Relaxed structures: Ta2VFe3

In Ta2VFe3, every Fe atom was replaced by Mn, Co or Ru. Each began in the structure of Ta2VFe3, and the atoms and the lattice relaxed within its symmetry.

Ta2VFe3 (P63/mmc), spin-polarized, relaxed in r2SCAN (VASP) (doubtful):
{"group": "P6_3/mmc", "cell": {"a": 4.897, "c": 7.96}, "sites": [["Fe", "6h", 0.1708, 0.3416, 0.75], ["Ta", "4f", "1/3", "2/3", 0.0625], ["V", "2a", 0, 0, 0]]}

Ta2VFe3 (P63/mmc), spin-polarized, relaxed in PBEsol (GPAW):
{"group": "P6_3/mmc", "cell": {"a": 4.859, "c": 7.645}, "sites": [["Fe", "6h", 0.1724, 0.3449, 0.75], ["Ta", "4f", "1/3", "2/3", 0.0615], ["V", "2a", 0, 0, 0]]}

Ta2VMn3 (P63/mmc), spin-polarized, relaxed in PBEsol (GPAW):
{"group": "P6_3/mmc", "cell": {"a": 4.871, "c": 7.762}, "sites": [["Mn", "6h", 0.1727, 0.3453, 0.75], ["Ta", "4f", "1/3", "2/3", 0.0612], ["V", "2a", 0, 0, 0]]}

Ta2VCo3 (P63/mmc), relaxed in PBEsol (GPAW):
{"group": "P6_3/mmc", "cell": {"a": 4.838, "c": 7.583}, "sites": [["Co", "6h", 0.1718, 0.3437, 0.75], ["Ta", "4f", "1/3", "2/3", 0.0623], ["V", "2a", 0, 0, 0]]}

Ta2VRu3 (P63/mmc), unstable to distortion according to a learned potential, relaxed in PBEsol (GPAW):
{"group": "P6_3/mmc", "cell": {"a": 5.17, "c": 7.744}, "sites": [["Ru", "6h", 0.171, 0.3419, 0.75], ["Ta", "4f", "1/3", "2/3", 0.0579], ["V", "2a", 0, 0, 0]]}

Ta2VRu3 (P63/mmc), held on the lattice of Ta2VFe3, relaxed in r2SCAN (VASP):
{"group": "P6_3/mmc", "cell": {"a": 4.897, "c": 7.96}, "sites": [["Ru", "6h", 0.1699, 0.3399, 0.75], ["Ta", "4f", "1/3", "2/3", 0.0564], ["V", "2a", 0, 0, 0]]}

Ta2VRu3 (P63/mmc), held on the lattice of Ta2VFe3, relaxed in PBEsol (GPAW):
{"group": "P6_3/mmc", "cell": {"a": 4.859, "c": 7.647}, "sites": [["Ru", "6h", 0.1703, 0.3406, 0.75], ["Ta", "4f", "1/3", "2/3", 0.0581], ["V", "2a", 0, 0, 0]]}
